Relaxed structures from a DFT study of an O vacancy holding one H in amorphous Ga2O3

They can include metastable forms and reference structures, such as a clean host or a free molecule. Learned potentials proposed many of the starting structures, and made any amorphous part.

A periodic cell (Ga72HO107, charge +1), relaxed in HSE06:
180
Lattice="12.8044 0 0 0 12.8044 0 0 0 12.8044" pbc="T T T"
O 7.582 3.663 0.01
O 8.498 9.286 0.067
O 0.084 11.766 0.071
O 10.198 12.186 0.13
O 6.251 1.342 0.343
Ga 7.999 1.947 0.304
O 11.56 2.063 0.38
Ga 2.918 7.551 0.377
O 5.275 11.098 0.44
Ga 1.796 12.597 0.466
O 11.801 8.754 0.606
Ga 8.747 11.06 0.705
Ga 11.662 0.249 0.794
O 3.697 2.467 0.799
O 4.396 6.331 0.865
Ga 9.961 8.573 1.045
O 3.995 8.885 1.106
Ga 7.345 5.08 1.204
Ga 12.622 7.235 1.268
O 2.376 10.946 1.282
O 1.606 7.286 1.586
Ga 5.281 2.37 1.748
O 1.01 3.413 1.742
O 7.002 6.761 1.897
O 8.569 1.654 2.041
Ga 5.229 7.594 1.955
O 9.912 10.253 1.981
O 7.469 11.678 1.99
O 1.96 0.695 2.072
O 6.005 4.094 2.082
Ga 5.915 10.685 2.115
O 8.944 4.607 2.298
O 11.805 5.837 2.333
Ga 2.441 2.447 2.483
O 12.082 0.243 2.594
O 9.573 7.597 2.651
O 6.234 8.997 2.658
Ga 0.361 4.689 2.838
Ga 2.939 10.549 2.909
O 5.842 1.1 3.006
Ga 10.087 5.898 3.039
Ga 7.66 0.36 3.157
Ga 9.021 3.024 3.218
O 3.851 3.297 3.233
Ga 7.784 7.979 3.154
Ga 4.742 4.872 3.26
O 12.776 8.323 3.304
O 4.595 11.323 3.272
Ga 0.935 0.283 3.635
O 4.665 6.732 3.597
Ga 1.653 7.599 3.55
O 1.661 5.746 3.676
Ga 9.593 10.656 3.717
O 3.014 8.876 3.789
O 9.376 12.509 3.816
Ga 10.945 0.638 4.001
O 1.879 11.502 4.121
O 10.464 2.412 4.244
O 8.336 9.455 4.247
O 1.742 1.838 4.297
Ga 5.089 12.739 4.353
O 7.771 2.428 4.518
O 0.033 3.965 4.471
O 10.003 5.221 4.732
O 6.858 12.285 4.72
O 7.41 7.179 4.834
Ga 12.149 9.047 4.799
O 5.643 4.44 4.892
O 11 10.557 4.945
Ga 4.31 8.23 5.002
O 12.388 0.208 5.097
Ga 6.032 2.709 5.324
Ga 0.965 5.536 5.429
O 4.819 1.355 5.5
Ga 11.396 3.738 5.609
Ga 6.252 5.993 5.62
O 5.714 9.384 5.621
O 1.344 7.367 5.656
Ga 7.515 8.84 5.842
Ga 2.303 10.845 5.804
Ga 1.466 2.643 5.926
O 10.861 8.283 5.947
O 0.551 9.871 5.955
O 4.013 11.771 6.123
Ga 8.652 2.172 6.165
Ga 9.107 5.243 6.327
O 4.787 6.906 6.264
Ga 12.545 11.641 6.276
Ga 7.603 11.945 6.334
O 2.08 4.44 6.404
O 12.174 5.433 6.4
O 3.211 9.309 6.453
O 8.914 0.407 6.591
O 9.778 3.518 6.623
O 8.481 10.357 6.68
O 12.603 2.761 6.798
Ga 10.293 9.905 6.797
O 6.994 2.575 6.95
O 7.407 5.444 6.934
Ga 11.472 6.956 7.043
Ga 3.98 0.595 7.065
O 2.583 1.796 7.149
Ga 4.916 10.278 7.051
O 1.413 11.9 7.07
Ga 1.578 8.353 7.285
O 7.617 8.101 7.593
O 11.342 11.275 7.573
O 6.191 11.638 7.576
O 9.938 6.176 7.705
Ga 4.541 7.321 8.034
Ga 2.25 5.194 8.092
O 12.66 7.876 8.07
O 2.741 6.967 8.17
Ga 9.725 0.651 8.389
O 4.832 1.488 8.442
O 4.992 9.031 8.521
Ga 12.643 3.262 8.603
Ga 7.543 6.487 8.615
O 10.163 9.359 8.635
Ga 6.564 2.046 8.669
O 3.594 4.093 8.744
Ga 1.707 11.326 8.821
Ga 2.944 2.32 8.916
O 1.841 9.47 8.916
O 5.651 6.204 9.038
Ga 8.389 9.137 8.979
O 3.164 12.412 8.972
O 7.732 0.671 9.105
O 0.817 4.789 9.144
O 10.963 3.492 9.229
O 1.066 2.039 9.344
Ga 10.189 5.108 9.268
Ga 11.312 10.827 9.447
Ga 6.741 11.967 9.354
O 8.366 5.068 9.486
H 11.092 1.226 9.732
Ga 5.118 4.509 9.656
O 7.113 10.234 9.826
O 9.826 11.839 9.843
O 0.254 11.906 9.809
O 6.524 3.371 9.938
Ga 12.264 7.871 9.879
O 8.204 7.664 10.053
O 11.096 6.461 10.199
Ga 5.535 9.307 10.343
O 1.008 7.151 10.526
Ga 2.381 8.539 10.531
Ga 3.814 0.189 10.579
Ga 0.454 0.794 10.556
O 11.433 1.185 10.668
O 3.547 2.032 10.679
O 11.986 9.554 10.673
O 5.561 12.475 10.682
O 3.894 9.842 10.887
Ga 7.84 4.407 11.143
Ga 0.736 5.323 11.07
Ga 9.439 12.766 11.347
O 4.674 4.684 11.413
O 3.417 7.202 11.414
Ga 10.77 2.808 11.546
O 12.355 3.814 11.45
O 9.773 4.418 11.552
O 6.04 8.124 11.636
O 9.107 1.748 11.655
Ga 5.134 6.447 11.945
Ga 7.91 7.709 11.895
Ga 3.495 3.361 12.02
Ga 10.748 5.933 11.977
O 3.039 12.154 11.982
O 1.907 4.238 12.066
O 7.066 5.921 12.096
O 7.878 12.007 12.076
O 1.156 1.293 12.185
O 1.723 9.274 12.153
Ga 0.018 9.964 12.366
Ga 6.154 12.462 12.443
O 12.454 6.106 12.589
Ga 3.548 10.377 12.679
Ga 0.508 2.97 12.789
O 9.54 7.027 12.759

A periodic cell (Ga72HO107, charge +1), relaxed in r2SCAN:
180
Lattice="12.8044 0 0 0 12.8044 0 0 0 12.8044" pbc="T T T"
O 7.632 3.652 0.003
O 0.118 11.755 0.046
O 8.514 9.356 0.107
O 10.256 12.146 0.153
Ga 8.029 1.913 0.293
O 11.539 2.083 0.334
Ga 2.892 7.635 0.316
O 6.256 1.336 0.42
Ga 1.811 12.625 0.447
O 5.343 11.122 0.502
O 11.777 8.811 0.686
Ga 11.687 0.276 0.774
O 3.702 2.471 0.797
O 4.355 6.382 0.828
Ga 8.755 11.165 0.792
Ga 7.333 5.069 1.129
Ga 9.944 8.638 1.084
O 4.011 8.938 1.113
Ga 12.6 7.249 1.217
O 2.406 10.959 1.251
O 1.575 7.363 1.542
Ga 5.314 2.398 1.706
O 0.973 3.402 1.71
O 6.926 6.767 1.755
O 5.905 4.167 1.933
Ga 5.192 7.68 1.901
O 8.618 1.698 2.025
O 1.987 0.711 2.068
O 7.494 11.828 2.121
O 9.763 10.249 2.174
Ga 5.989 10.79 2.2
O 11.794 5.897 2.31
O 8.889 4.698 2.36
Ga 2.433 2.477 2.478
O 12.127 0.221 2.572
O 9.523 7.679 2.732
O 6.358 9.056 2.672
Ga 0.394 4.746 2.766
Ga 2.963 10.574 2.895
Ga 7.711 7.824 3.005
Ga 10.102 5.951 3.064
O 5.84 1.444 3.238
Ga 9.106 3.061 3.202
Ga 4.703 4.942 3.164
Ga 7.681 0.559 3.303
O 3.691 3.473 3.278
O 12.749 8.413 3.32
O 4.608 11.393 3.299
Ga 1.618 7.658 3.494
Ga 0.964 0.281 3.635
O 1.697 5.816 3.594
O 4.695 6.804 3.557
O 3.002 8.896 3.756
Ga 9.602 10.794 3.881
O 9.426 12.629 3.891
Ga 11.006 0.745 3.958
O 10.695 2.557 4.027
O 1.876 11.487 4.122
O 1.789 1.812 4.325
O 0.107 4.06 4.416
O 7.976 2.299 4.513
Ga 4.98 12.679 4.588
O 5.785 4.418 4.667
O 7.43 7.212 4.737
O 10.138 5.364 4.771
O 6.813 12.465 4.782
Ga 12.181 9.063 4.864
Ga 6.007 2.576 5.024
Ga 4.237 8.143 4.974
O 12.401 0.232 5.088
O 8.29 10.126 5.061
O 11.013 10.586 5.105
Ga 1.02 5.525 5.368
Ga 11.487 3.708 5.523
O 5.621 9.312 5.538
O 4.632 1.393 5.554
Ga 6.283 5.896 5.564
O 1.348 7.378 5.62
Ga 7.357 8.714 5.832
Ga 2.28 10.892 5.835
Ga 1.647 2.604 5.968
O 10.875 8.253 5.963
O 0.525 9.907 6.062
O 4.833 6.835 6.243
Ga 7.709 11.69 6.173
O 3.994 11.792 6.168
O 2.222 4.431 6.261
Ga 9.176 5.206 6.318
Ga 12.503 11.714 6.326
Ga 8.577 2.161 6.396
O 3.171 9.303 6.434
O 9.861 3.484 6.483
O 12.304 5.349 6.497
O 8.973 0.334 6.634
O 6.81 2.644 6.742
O 12.689 2.684 6.7
O 7.485 5.557 6.89
Ga 10.378 9.842 6.917
Ga 11.526 6.888 7.016
Ga 4.873 10.207 7.018
O 1.393 11.967 7.104
Ga 4.092 0.673 7.276
Ga 1.602 8.338 7.274
O 2.689 1.903 7.381
O 6.281 11.368 7.395
O 8.79 10.733 7.515
O 7.737 8.246 7.558
O 9.987 6.142 7.708
O 11.296 11.471 7.694
Ga 2.42 5.149 7.947
Ga 4.595 7.252 8.039
O 12.722 7.813 8.047
O 2.776 6.936 8.119
H 8.63 2.447 8.274
Ga 9.42 12.382 8.31
O 5.496 0.935 8.467
Ga 12.568 3.098 8.507
O 4.981 8.976 8.508
Ga 7.054 2.054 8.596
O 3.773 4.083 8.641
Ga 7.633 6.618 8.608
O 10.414 9.206 8.718
Ga 1.78 11.343 8.828
O 1.866 9.462 8.911
O 3.288 12.377 8.937
O 5.753 6.203 9.041
Ga 8.455 9.386 8.99
Ga 2.487 2.645 9.108
O 1.192 4.31 9.07
O 7.966 0.355 9.227
O 10.932 3.421 9.169
Ga 6.449 12.107 9.162
O 0.815 1.771 9.31
Ga 10.178 5.06 9.273
O 8.358 5.154 9.475
Ga 11.489 10.689 9.543
Ga 5.251 4.444 9.611
Ga 12.266 7.803 9.845
O 7.031 10.366 9.817
O 0.314 11.742 9.887
O 6.619 3.28 9.964
O 8.248 7.836 10.021
O 9.929 11.591 9.956
O 11.127 6.391 10.187
Ga 5.566 9.348 10.328
O 1.04 7.013 10.416
Ga 2.413 8.518 10.49
Ga 3.812 0.281 10.559
Ga 0.186 0.654 10.626
O 11.209 0.997 10.644
O 3.497 2.122 10.588
O 12.073 9.416 10.776
O 5.516 12.472 10.751
O 3.905 9.854 10.895
Ga 7.857 4.363 11.106
Ga 0.761 5.287 11.101
Ga 9.562 0.019 11.307
O 12.387 3.779 11.349
Ga 10.773 2.719 11.355
O 4.736 4.675 11.372
O 3.444 7.198 11.361
O 9.803 4.395 11.454
O 9.047 1.784 11.598
O 6.056 8.157 11.648
Ga 5.155 6.455 11.913
Ga 7.927 7.76 11.872
Ga 3.546 3.405 12.029
O 7.103 5.928 12.037
Ga 10.722 5.918 11.969
O 3.069 12.203 11.971
O 1.113 1.266 12.144
O 1.927 4.224 12.082
O 1.743 9.159 12.162
O 7.955 12.133 12.181
Ga 0.075 9.939 12.422
Ga 6.199 12.472 12.431
O 12.445 6.092 12.57
Ga 3.647 10.453 12.671
Ga 0.468 2.936 12.76
O 9.551 7.053 12.786

A periodic cell (Ga72HO107, charge +1), relaxed in HSE06:
180
Lattice="12.8044 0 0 0 12.8044 0 0 0 12.8044" pbc="T T T"
O 8.507 9.359 0.098
O 0.12 11.748 0.057
O 10.259 12.145 0.161
Ga 8.022 1.934 0.307
O 11.555 2.083 0.349
Ga 2.89 7.665 0.33
O 6.26 1.346 0.441
Ga 1.812 12.621 0.439
O 5.362 11.139 0.501
O 11.76 8.827 0.699
Ga 11.692 0.274 0.777
O 3.707 2.466 0.77
O 4.351 6.402 0.823
Ga 8.751 11.166 0.788
Ga 7.334 5.073 1.131
Ga 9.924 8.639 1.079
O 4.022 8.953 1.124
O 2.43 10.968 1.249
Ga 12.593 7.291 1.28
O 1.578 7.382 1.557
Ga 5.29 2.412 1.73
O 0.982 3.413 1.707
O 6.92 6.765 1.759
O 5.915 4.174 1.938
Ga 5.191 7.678 1.904
O 8.616 1.707 2.033
O 1.974 0.714 2.055
O 7.497 11.828 2.122
O 9.732 10.238 2.177
Ga 5.998 10.788 2.197
O 11.786 5.898 2.319
O 8.891 4.692 2.366
Ga 2.424 2.473 2.471
O 12.127 0.22 2.573
O 9.509 7.667 2.724
O 6.362 9.053 2.666
Ga 0.381 4.746 2.761
Ga 2.978 10.57 2.892
Ga 7.704 7.816 3.007
Ga 10.095 5.945 3.07
O 5.853 1.446 3.244
Ga 9.107 3.058 3.213
O 3.749 3.424 3.217
Ga 4.719 4.932 3.176
Ga 7.679 0.563 3.3
O 12.743 8.379 3.326
O 4.62 11.389 3.297
Ga 1.625 7.651 3.513
Ga 0.967 0.274 3.628
O 1.687 5.809 3.586
O 4.684 6.794 3.552
O 3.004 8.894 3.765
Ga 9.577 10.797 3.878
O 9.426 12.63 3.889
Ga 11.01 0.735 3.958
O 10.692 2.543 4.033
O 1.9 11.493 4.116
O 1.779 1.818 4.307
O 0.092 4.063 4.404
O 7.978 2.305 4.522
Ga 4.989 12.664 4.593
O 5.776 4.41 4.687
O 7.413 7.215 4.737
O 10.123 5.358 4.772
Ga 12.157 9.071 4.847
O 6.818 12.466 4.782
Ga 6.012 2.561 5.026
Ga 4.242 8.135 4.974
O 12.406 0.206 5.078
O 8.273 10.129 5.067
O 10.987 10.57 5.086
Ga 1.019 5.514 5.357
Ga 11.486 3.699 5.516
O 5.612 9.305 5.545
O 4.638 1.376 5.551
Ga 6.294 5.886 5.575
O 1.367 7.364 5.618
Ga 7.348 8.713 5.831
Ga 2.279 10.876 5.827
Ga 1.643 2.597 5.956
O 10.887 8.259 5.979
O 0.52 9.913 6.014
O 2.231 4.417 6.22
O 4.847 6.835 6.24
Ga 7.702 11.691 6.177
O 3.993 11.78 6.169
Ga 9.197 5.199 6.337
Ga 12.514 11.697 6.321
Ga 8.577 2.159 6.4
O 3.165 9.295 6.44
O 9.866 3.476 6.481
O 12.308 5.356 6.478
O 8.965 0.332 6.64
O 6.811 2.63 6.742
O 12.689 2.68 6.681
O 7.506 5.56 6.889
Ga 10.377 9.846 6.921
Ga 11.542 6.889 7.017
Ga 4.868 10.204 7.019
O 1.397 11.932 7.105
Ga 4.086 0.666 7.269
Ga 1.621 8.308 7.282
O 2.68 1.885 7.365
O 6.274 11.367 7.395
O 8.786 10.737 7.514
O 7.731 8.242 7.552
O 10.015 6.134 7.714
O 11.305 11.44 7.676
Ga 2.457 5.113 7.91
Ga 4.597 7.251 8.032
O 2.786 6.905 8.098
O 12.729 7.819 8.052
H 8.632 2.44 8.272
Ga 9.391 12.386 8.313
O 5.481 0.931 8.463
Ga 12.579 3.089 8.489
O 4.968 8.974 8.509
Ga 7.04 2.053 8.594
O 3.812 4.061 8.599
Ga 7.632 6.617 8.611
O 10.389 9.223 8.725
Ga 1.776 11.331 8.832
O 1.876 9.448 8.921
O 3.277 12.371 8.946
O 1.239 4.244 8.999
O 5.757 6.204 9.025
Ga 8.437 9.383 8.978
Ga 2.475 2.64 9.085
O 7.942 0.361 9.218
O 10.965 3.444 9.177
Ga 6.433 12.111 9.162
O 0.804 1.75 9.294
Ga 10.195 5.068 9.29
O 8.375 5.168 9.481
Ga 11.476 10.689 9.534
Ga 5.253 4.449 9.599
O 7.015 10.367 9.805
Ga 12.279 7.799 9.852
O 9.949 11.642 9.944
O 0.304 11.738 9.879
O 6.63 3.3 9.951
O 8.228 7.843 10.015
O 11.122 6.411 10.205
Ga 5.558 9.348 10.325
O 1.04 6.995 10.421
Ga 2.41 8.533 10.512
Ga 3.808 0.29 10.556
Ga 0.181 0.652 10.614
O 3.479 2.127 10.572
O 11.215 1.019 10.678
O 12.073 9.418 10.766
O 5.515 12.493 10.756
O 3.907 9.857 10.914
Ga 7.861 4.378 11.104
Ga 0.75 5.334 11.213
Ga 9.576 0.034 11.326
O 4.717 4.689 11.349
Ga 10.783 2.733 11.385
O 12.388 3.817 11.391
O 3.432 7.218 11.378
O 9.811 4.407 11.457
O 9.059 1.791 11.63
O 6.048 8.151 11.633
Ga 5.141 6.459 11.913
Ga 7.917 7.764 11.863
Ga 3.546 3.404 12.014
O 7.092 5.933 12.035
Ga 10.719 5.936 11.98
O 3.078 12.214 11.973
O 1.104 1.257 12.135
O 1.93 4.224 12.094
O 1.722 9.154 12.17
O 7.962 12.14 12.18
Ga 0.059 9.938 12.419
Ga 6.21 12.495 12.431
O 12.428 6.145 12.608
Ga 3.674 10.478 12.679
Ga 0.477 2.923 12.762
O 7.641 3.67 12.803
O 9.536 7.063 12.779
